Relaxed surfaces of Ti5N6 (Cmme)

Miller indices refer to the conventional cell with roughly a = 12.4 Å, b = 4.2 Å, c = 8.5 Å. A slab's termination, or an adsorbate's site, needn't be the most stable one. Unless it was free, the lattice is the bulk crystal's, which may come from another functional.

A (001) slab (24 N and 20 Ti atoms), relaxed in PBEsol:
44
Lattice="4.1555 0 0 2.0778 6.2149 0 0 0 29.6194" pbc="T T F"
N 3.117 0 7.165
Ti 1.039 0 7.469
N 1.039 2.088 7.481
N 3.117 4.127 7.481
Ti 3.117 2.024 7.644
Ti 5.194 4.191 7.644
N 1.039 0 9.306
N 3.117 2.108 9.55
N 5.194 4.107 9.55
Ti 1.039 1.883 9.652
Ti 3.117 4.332 9.652
Ti 3.117 1.881 11.597
N 1.039 2.107 11.643
N 3.117 4.108 11.643
Ti 5.194 4.334 11.597
N 3.117 0 11.759
Ti 1.039 2.031 13.639
Ti 3.117 4.184 13.639
Ti 3.117 0 13.694
N 3.117 2.072 13.733
N 5.194 4.143 13.733
N 1.039 0 13.831
N 3.117 0 15.789
Ti 1.039 0 15.926
N 1.039 2.072 15.886
N 3.117 4.143 15.886
Ti 3.117 2.031 15.98
Ti 5.194 4.184 15.98
N 1.039 0 17.86
Ti 1.039 1.881 18.022
N 3.117 2.107 17.976
N 5.194 4.108 17.976
Ti 3.117 4.334 18.022
Ti 3.117 1.883 19.968
Ti 5.194 4.332 19.968
N 1.039 2.108 20.07
N 3.117 4.107 20.07
N 3.117 0 20.313
Ti 1.039 2.024 21.976
Ti 3.117 4.191 21.976
N 3.117 2.088 22.138
N 5.194 4.127 22.138
Ti 3.117 0 22.15
N 1.039 0 22.455

A (100) slab (24 N and 20 Ti atoms), relaxed in PBEsol:
44
Lattice="4.1555 0 0 0 8.4361 0 0 0 25.1363" pbc="T T F"
N 3.117 1.062 7.277
N 1.039 7.374 7.277
N 1.039 3.139 7.393
N 3.117 5.297 7.393
Ti 3.117 3.051 7.525
Ti 1.039 5.385 7.525
Ti 1.039 0.992 7.599
Ti 3.117 7.445 7.599
N 1.039 1.166 9.433
N 3.117 3.224 9.438
N 1.039 5.213 9.438
N 3.117 7.27 9.433
Ti 1.039 3.084 9.494
Ti 3.117 5.352 9.494
Ti 1.039 0.965 11.36
Ti 3.117 7.471 11.36
Ti 3.117 3.028 11.52
N 1.039 3.134 11.535
N 3.117 5.302 11.535
Ti 1.039 5.408 11.52
N 3.117 1.041 11.57
N 1.039 7.395 11.57
N 1.039 1.041 13.566
Ti 1.039 3.028 13.616
N 3.117 3.134 13.601
N 1.039 5.302 13.601
Ti 3.117 5.408 13.616
N 3.117 7.395 13.566
Ti 3.117 0.965 13.776
Ti 1.039 7.471 13.776
Ti 3.117 3.084 15.642
Ti 1.039 5.352 15.642
N 3.117 1.166 15.703
N 1.039 3.224 15.699
N 3.117 5.213 15.699
N 1.039 7.27 15.703
Ti 3.117 0.992 17.537
Ti 1.039 7.445 17.537
Ti 1.039 3.051 17.611
Ti 3.117 5.385 17.611
N 3.117 3.139 17.743
N 1.039 5.297 17.743
N 1.039 1.062 17.859
N 3.117 7.374 17.859

A (010) slab (60 N and 50 Ti atoms), relaxed in PBEsol:
110
Lattice="8.4361 0 0 0 12.4299 0 0 0 23.011" pbc="T T F"
N 7.167 0 7.001
N 1.269 6.215 7.001
N 3.279 0 7.332
N 5.157 6.215 7.332
Ti 3.028 2.055 7.448
N 5.277 2.088 7.374
N 1.059 2.212 7.374
N 7.377 4.003 7.374
N 3.159 4.127 7.374
Ti 5.409 4.16 7.448
N 3.159 8.302 7.374
Ti 5.409 8.27 7.448
N 7.377 8.427 7.374
N 1.059 10.218 7.374
N 5.277 10.342 7.374
Ti 3.028 10.375 7.448
Ti 5.273 0 7.453
Ti 7.479 1.901 7.463
Ti 0.957 4.314 7.463
Ti 3.163 6.215 7.453
Ti 0.957 8.116 7.463
Ti 7.479 10.529 7.463
N 1.159 0 9.418
Ti 3.067 0 9.434
N 5.215 0 9.407
Ti 5.381 2.029 9.444
N 3.128 2.076 9.405
N 7.402 2.054 9.409
N 5.308 4.139 9.405
N 1.035 4.16 9.409
Ti 3.055 4.185 9.444
N 3.221 6.215 9.407
Ti 5.369 6.215 9.434
N 7.277 6.215 9.418
Ti 3.055 8.244 9.444
N 1.035 8.269 9.409
N 5.308 8.29 9.405
N 3.128 10.354 9.405
Ti 5.381 10.4 9.444
N 7.402 10.375 9.409
Ti 0.988 1.889 9.459
Ti 7.448 4.325 9.459
Ti 7.448 8.104 9.459
Ti 0.988 10.54 9.459
N 3.252 0 11.506
Ti 5.351 0 11.506
N 7.258 0 11.506
Ti 7.46 1.881 11.506
Ti 3.05 2.029 11.506
N 1.049 2.132 11.506
N 5.277 2.075 11.506
N 3.159 4.14 11.506
N 7.387 4.083 11.506
Ti 5.386 4.186 11.506
Ti 0.976 4.334 11.506
N 1.178 6.215 11.506
Ti 3.085 6.215 11.506
N 5.184 6.215 11.506
Ti 0.976 8.096 11.506
Ti 5.386 8.244 11.506
N 3.159 8.29 11.506
N 7.387 8.347 11.506
N 1.049 10.298 11.506
Ti 3.05 10.401 11.506
N 5.277 10.355 11.506
Ti 7.46 10.549 11.506
N 1.159 0 13.593
Ti 3.067 0 13.577
N 5.215 0 13.604
Ti 0.988 1.889 13.552
Ti 5.381 2.029 13.567
N 3.128 2.076 13.606
N 7.402 2.054 13.602
N 5.308 4.139 13.606
N 1.035 4.16 13.602
Ti 3.055 4.185 13.567
Ti 7.448 4.325 13.552
N 3.221 6.215 13.604
Ti 5.369 6.215 13.577
N 7.277 6.215 13.593
Ti 7.448 8.104 13.552
Ti 3.055 8.244 13.567
N 1.035 8.269 13.602
N 5.308 8.29 13.606
N 3.128 10.354 13.606
Ti 5.381 10.4 13.567
N 7.402 10.375 13.602
Ti 0.988 10.54 13.552
Ti 7.479 1.901 15.548
Ti 0.957 4.314 15.548
Ti 0.957 8.116 15.548
Ti 7.479 10.529 15.548
Ti 5.273 0 15.558
Ti 3.028 2.055 15.563
N 5.277 2.088 15.637
N 1.059 2.212 15.637
N 7.377 4.003 15.637
N 3.159 4.127 15.637
Ti 5.409 4.16 15.563
Ti 3.163 6.215 15.558
N 3.159 8.302 15.637
Ti 5.409 8.27 15.563
N 7.377 8.427 15.637
N 1.059 10.218 15.637
N 5.277 10.342 15.637
Ti 3.028 10.375 15.563
N 3.279 0 15.679
N 5.157 6.215 15.679
N 7.167 0 16.01
N 1.269 6.215 16.01

A (401) slab (48 N and 40 Ti atoms), relaxed in PBEsol:
88
Lattice="4.1555 0 0 2.0778 17.9804 0 0 0 29.5075" pbc="T T F"
N 1.039 1.91 7.411
Ti 3.117 1.851 7.604
N 3.117 0.031 8.062
Ti 1.039 0.085 8.37
N 3.117 16.045 8.707
Ti 5.194 16.21 9.002
N 3.117 3.009 9.152
Ti 1.039 2.754 9.276
N 5.194 14.186 9.572
Ti 3.117 14.307 9.669
N 1.039 1.038 9.96
N 3.117 12.247 10.311
Ti 5.194 12.222 10.464
N 5.194 16.784 10.746
N 5.194 10.289 10.909
Ti 3.117 3.405 11.146
N 1.039 3.578 11.136
Ti 3.117 10.34 11.232
N 3.117 14.883 11.503
Ti 5.194 15.022 11.522
N 3.117 8.361 11.667
Ti 1.039 1.534 11.854
N 3.117 1.669 11.927
Ti 1.039 8.53 11.983
N 5.194 13.033 12.208
Ti 3.117 12.93 12.312
N 1.039 6.495 12.472
Ti 5.194 17.686 12.461
Ti 3.117 6.636 12.565
N 3.117 17.705 12.694
N 3.117 11.108 12.915
N 3.117 4.431 13.027
Ti 1.039 4.394 13.059
N 5.194 15.739 13.411
Ti 3.117 15.835 13.357
N 1.039 2.43 13.768
N 1.039 8.986 13.769
Ti 3.117 2.421 14.007
Ti 5.194 13.58 14.218
N 3.117 13.694 14.189
N 3.117 0.472 14.538
N 3.117 7.054 14.462
Ti 1.039 7.176 14.458
Ti 1.039 0.619 14.729
Ti 3.117 11.593 14.779
Ti 3.117 5.037 15.049
N 1.039 5.159 15.045
N 5.194 11.741 14.97
N 3.117 16.499 15.318
Ti 5.194 16.613 15.289
Ti 5.194 9.792 15.5
N 3.117 3.227 15.738
N 3.117 9.783 15.739
N 5.194 14.454 16.096
Ti 3.117 14.358 16.15
Ti 3.117 7.819 16.448
N 1.039 7.782 16.48
N 1.039 1.105 16.593
N 3.117 12.488 16.813
Ti 1.039 5.577 16.943
N 3.117 5.717 17.036
Ti 5.194 12.507 17.047
Ti 3.117 17.263 17.195
N 5.194 17.16 17.299
Ti 3.117 3.682 17.525
N 5.194 10.543 17.58
Ti 3.117 10.678 17.654
N 1.039 3.852 17.841
Ti 5.194 15.171 17.986
N 3.117 15.31 18.004
Ti 1.039 1.873 18.275
N 3.117 8.635 18.371
Ti 1.039 8.808 18.362
N 3.117 1.923 18.598
N 5.194 13.409 18.761
Ti 5.194 17.971 19.043
N 3.117 17.946 19.196
N 3.117 11.174 19.548
Ti 3.117 15.886 19.838
N 5.194 16.007 19.935
Ti 3.117 9.458 20.231
N 5.194 9.204 20.356
Ti 5.194 13.983 20.506
N 3.117 14.148 20.8
Ti 3.117 12.128 21.137
N 5.194 12.181 21.446
Ti 5.194 10.362 21.903
N 3.117 10.302 22.097

A (101) slab (36 N and 30 Ti atoms), relaxed in PBEsol:
66
Lattice="4.1555 0 0 0 15.0223 0 0 0 29.198" pbc="T T F"
N 1.039 0.094 7.521
Ti 3.117 0.145 7.717
N 3.117 1.934 8.408
Ti 1.039 1.799 8.652
N 3.117 13.914 9.114
Ti 1.039 14.085 9.313
N 1.039 3.449 9.823
Ti 3.117 3.301 9.954
N 1.039 0.719 10.16
N 1.039 12.724 10.78
N 3.117 5.106 10.888
Ti 3.117 13.043 10.978
Ti 1.039 5.051 11.068
Ti 1.039 2.049 11.536
N 3.117 2.299 11.571
N 1.039 7.014 11.688
Ti 3.117 6.832 11.956
N 3.117 14.455 12.143
N 3.117 11.659 12.5
Ti 1.039 11.826 12.511
N 1.039 3.957 12.636
Ti 3.117 4.092 12.837
N 3.117 8.552 13.035
Ti 1.039 8.425 13.119
Ti 3.117 1.028 13.181
N 1.039 1.172 13.34
N 3.117 5.848 13.514
N 1.039 13.264 13.816
Ti 3.117 13.352 13.763
N 1.039 10.313 14.118
Ti 3.117 10.336 14.161
N 3.117 2.842 14.424
Ti 1.039 2.98 14.433
Ti 3.117 7.305 14.765
N 1.039 7.443 14.774
Ti 1.039 14.971 15.037
N 3.117 14.994 15.08
Ti 1.039 11.955 15.435
N 3.117 12.043 15.382
N 1.039 4.437 15.684
N 3.117 9.113 15.858
Ti 1.039 9.257 16.017
Ti 3.117 1.86 16.079
N 1.039 1.733 16.163
Ti 1.039 6.193 16.361
N 3.117 6.328 16.562
Ti 3.117 13.481 16.687
N 1.039 13.649 16.698
N 1.039 10.852 17.055
Ti 1.039 3.453 17.242
N 3.117 3.27 17.51
N 1.039 7.986 17.627
Ti 3.117 8.236 17.662
Ti 3.117 5.234 18.13
Ti 1.039 12.264 18.22
N 1.039 5.179 18.31
N 3.117 12.583 18.418
N 3.117 9.565 19.038
Ti 1.039 6.984 19.244
N 3.117 6.836 19.375
Ti 3.117 11.222 19.885
N 1.039 11.393 20.084
Ti 3.117 8.486 20.546
N 1.039 8.351 20.79
Ti 1.039 10.14 21.481
N 3.117 10.191 21.677
